Relaxed structures from a DFT study of La on Ti's site in a stack of monoclinic HfO2(010) between TiN(001) electrodes

They can include metastable forms and reference structures, such as a clean host or a free molecule. Learned potentials proposed many of the starting structures, and made any amorphous part.

A periodic cell (Hf56LaN60O112Ti59), relaxed in r2SCAN:
288
Lattice="10.59 0 0 3.6134 10.0883 0 0.1023 0.1834 29.9502" pbc="T T T"
N 9.472 0.178 0.049
Ti 7.441 0.579 0.022
N 5.366 1.021 0.043
Ti 3.347 1.313 0.004
Ti 5.762 3.103 0.038
Ti 8.086 4.845 0.005
N 12.478 6.089 0.009
Ti 6.329 7.347 0.009
N 10.771 8.599 0.048
Ti 8.704 9.033 0.01
N 6.633 9.412 -0.002
Ti 9.753 2.298 0.053
Ti 1.534 4.049 0.051
Ti 12.755 8.182 0.146
Ti 4.541 9.781 0.054
Ti 3.645 3.556 2.045
Ti 9.493 0.206 2.136
N 7.443 0.607 2.108
Ti 5.385 1.008 2.128
N 3.332 1.433 2.064
Ti 1.276 1.854 2.076
N 9.813 2.298 2.096
Ti 7.764 2.716 2.092
N 5.705 3.124 2.062
N 1.589 3.961 2.096
Ti 10.13 4.41 2.085
N 8.07 4.814 2.078
Ti 6.017 5.234 2.087
N 3.961 5.644 2.078
Ti 12.487 6.049 2.127
N 10.435 6.494 2.11
Ti 8.38 6.908 2.09
N 6.336 7.318 2.091
Ti 4.29 7.729 2.073
N 12.804 8.169 2.114
N 8.687 9.004 2.116
Ti 6.647 9.415 2.106
N 4.578 9.84 2.102
Ti 10.722 8.587 2.152
Ti 5.712 3.125 4.125
N 9.511 0.173 4.212
Ti 7.456 0.601 4.241
N 5.398 1.012 4.218
Ti 3.341 1.437 4.202
N 1.288 1.854 4.18
Ti 9.829 2.29 4.194
N 7.769 2.703 4.202
N 3.659 3.531 4.19
Ti 1.6 3.962 4.197
N 10.136 4.385 4.223
Ti 8.078 4.805 4.222
N 6.024 5.211 4.207
Ti 3.975 5.623 4.225
N 12.503 6.059 4.23
Ti 10.438 6.478 4.25
N 8.39 6.898 4.231
Ti 6.332 7.311 4.225
N 4.279 7.732 4.201
Ti 12.817 8.155 4.23
N 10.757 8.58 4.245
Ti 8.697 8.98 4.23
N 6.642 9.414 4.226
Ti 4.592 9.83 4.197
Ti 9.545 0.161 6.296
N 7.474 0.59 6.308
Ti 5.411 1.062 6.312
N 3.356 1.424 6.296
Ti 1.32 1.857 6.265
N 9.838 2.274 6.294
Ti 7.731 2.715 6.321
N 5.722 3.1 6.276
Ti 3.71 3.492 6.326
N 1.617 3.949 6.322
N 8.078 4.783 6.312
Ti 6.023 5.147 6.337
N 3.975 5.613 6.321
Ti 12.507 6.062 6.34
N 10.452 6.47 6.346
N 6.335 7.291 6.335
Ti 4.286 7.724 6.324
N 12.826 8.155 6.325
N 8.704 8.993 6.33
N 4.605 9.833 6.309
Ti 10.133 4.386 6.368
Ti 8.395 6.864 6.387
Ti 10.76 8.559 6.364
Ti 6.645 9.415 6.36
Ti 7.567 0.602 8.315
Ti 3.28 1.45 8.341
N 7.886 2.64 8.344
N 5.437 0.868 8.364
N 1.322 1.865 8.369
Ti 9.912 2.235 8.351
N 3.602 3.5 8.385
Ti 1.601 3.947 8.365
Ti 8.085 4.771 8.355
Ti 3.966 5.565 8.354
Ti 10.511 6.459 8.394
Ti 6.254 7.284 8.379
N 4.287 7.711 8.438
Ti 12.91 8.172 8.375
Ti 8.676 9.02 8.352
Ti 4.579 9.855 8.383
N 9.562 0.171 8.479
N 6.022 5.248 8.484
N 10.757 8.595 8.538
N 10.14 4.37 8.586
N 12.529 6.086 8.572
N 8.397 6.88 8.567
N 6.644 9.398 8.571
La 5.813 2.931 9.44
O 9.951 2.232 10.447
O 3.829 5.151 10.447
O 7.721 0.598 10.491
O 3.424 1.381 10.466
O 4.586 9.915 10.494
O 8.062 4.81 10.559
O 12.72 8.305 10.596
O 12.102 4.301 10.679
O 10.513 6.561 10.691
Hf 8.377 6.788 10.711
O 6.388 7.237 10.701
O 8.634 8.905 10.716
Hf 10.701 8.867 10.688
Hf 6.513 9.527 10.743
Hf 10.055 4.123 10.808
Hf 12.808 6.307 11.06
Hf 9.724 0.364 11.15
Hf 3.003 3.024 11.542
Hf 5.442 5.555 11.549
O 5.443 3.285 11.677
O 4.199 6.912 12.296
O 1.351 2.55 12.559
O 9.551 4.233 12.825
O 11.018 9.081 12.801
O 6.258 9.241 12.84
O 9.162 1.486 12.925
O 3.742 4.373 12.92
O 8.557 6.878 12.866
O 13.897 9.335 12.885
O 12.195 6.251 12.983
O 3.82 1.805 13.076
O 6.434 5.013 13.198
Hf 5.309 3.116 13.761
Hf 4.647 8.191 13.802
Hf 10.566 2.768 13.894
Hf 9.937 7.857 13.982
Hf 8.204 5.145 14.191
Hf 3.665 0.26 14.307
Hf 12.561 10.06 14.275
Hf 2.749 5.359 14.364
O 5.511 1.228 14.783
O 4.473 6.383 14.918
O 10.657 1.1 15.017
O 9.911 6.19 15.008
O 1.423 3.887 15.194
O 8.565 8.858 15.161
O 6.776 3.764 15.283
O 4.131 3.846 15.399
O 9.372 3.78 15.428
O 3.245 8.765 15.417
O 11.189 8.805 15.407
O 5.905 8.934 15.364
O 8.094 1.195 15.728
O 7.258 6.297 15.664
O 2.783 1.271 15.751
O 12.522 6.274 15.94
Hf 5.537 5.238 16.338
Hf 6.363 0.216 16.365
Hf 1.047 0.151 16.495
Hf 10.816 5.164 16.495
Hf 8.085 2.931 16.848
Hf 7.252 7.97 16.835
Hf 2.829 2.988 16.867
Hf 12.546 8.004 16.957
O 1.076 1.928 17.507
O 6.335 1.897 17.487
O 5.536 6.951 17.487
O 10.794 6.93 17.575
O 8.678 9.362 17.782
O 9.532 4.319 17.929
O 4.255 4.364 17.882
O 6.883 4.35 17.934
O 3.393 9.383 17.93
O 1.606 4.335 17.967
O 6.05 9.381 17.983
O 11.311 9.404 18.011
O 3.722 1.917 18.335
O 8.154 6.937 18.346
O 8.994 1.885 18.362
O 2.88 6.952 18.422
Hf 10.754 2.935 19.036
Hf 5.478 2.972 19.007
Hf 4.638 7.97 19.041
Hf 9.89 7.995 19.02
Hf 3.73 0.163 19.427
Hf 8.18 5.173 19.448
Hf 8.999 0.159 19.469
Hf 2.913 5.189 19.464
O 5.489 1.21 20.092
O 10.76 1.199 20.09
O 4.661 6.227 20.098
O 9.911 6.251 20.124
O 1.485 3.801 20.459
O 6.784 3.791 20.459
O 11.198 8.839 20.509
O 5.912 8.855 20.471
O 8.551 8.873 20.542
O 4.142 3.802 20.576
O 9.415 3.786 20.571
O 3.268 8.853 20.565
O 2.841 1.194 20.909
O 7.265 6.245 20.906
O 8.123 1.193 20.98
O 12.611 6.239 20.96
Hf 1.083 0.188 21.592
Hf 6.38 0.172 21.617
Hf 5.584 5.179 21.612
Hf 10.858 5.187 21.579
Hf 7.274 7.958 22.008
Hf 12.593 7.978 22.037
Hf 2.873 2.888 22.056
Hf 8.204 2.891 22.126
O 1.131 1.907 22.676
O 5.541 6.925 22.703
O 10.899 6.872 22.745
O 6.434 1.839 22.82
O 9.595 4.378 23.041
O 1.73 4.3 23.097
O 4.3 4.317 23.111
O 6.925 4.29 23.098
O 11.374 9.348 23.122
O 3.419 9.431 23.056
O 6.089 9.385 23.079
O 8.698 9.377 23.09
O 8.217 6.894 23.439
O 9.255 1.861 23.541
O 3.717 1.864 23.603
O 2.919 6.998 23.599
Hf 10.879 3.074 24.216
Hf 9.914 7.935 24.17
Hf 4.683 8.141 24.176
Hf 5.449 2.931 24.28
Hf 2.997 5.243 24.555
Hf 8.173 5.173 24.599
Hf 7.323 10.103 24.641
Hf 12.605 10.123 24.654
O 5.189 1.269 25.521
O 11.864 4.8 25.469
O 4.725 6.571 25.529
O 0.932 1.838 25.613
O 9.381 3.783 25.631
O 6.809 3.925 25.595
O 9.624 6.365 25.569
O 8.542 8.739 25.599
O 11.14 8.895 25.567
O 5.862 9.065 25.618
O 7.953 1.369 25.742
O 4.141 3.97 25.71
O 3.292 8.886 25.697
Hf 9.994 10.161 26.619
Hf 6.06 5.414 26.931
Hf 10.548 4.832 27.064
Hf 7.94 2.845 27.216
Hf 8.525 7.255 27.237
Hf 4.577 8.095 27.229
Hf 1.199 1.79 27.602
O 8.166 5.04 27.725
O 6.463 7.345 27.748
O 3.227 1.768 27.766
Hf 3.753 3.697 27.762
O 4.152 5.882 27.843
O 9.915 2.755 27.863
O 5.873 3.467 27.863
O 1.68 3.989 27.865
O 10.426 6.628 27.915
O 4.541 9.957 27.93
O 7.393 1.034 28.041
O 8.949 9.13 27.983
N 4.334 7.941 29.738
N 1.346 2.01 29.872
N 7.863 2.921 29.866
N 3.744 3.732 29.87
N 10.221 4.6 29.908
N 6.115 5.424 29.94
Ti 4.048 5.926 29.934
Ti 10.556 6.697 29.931
N 8.472 7.103 29.854
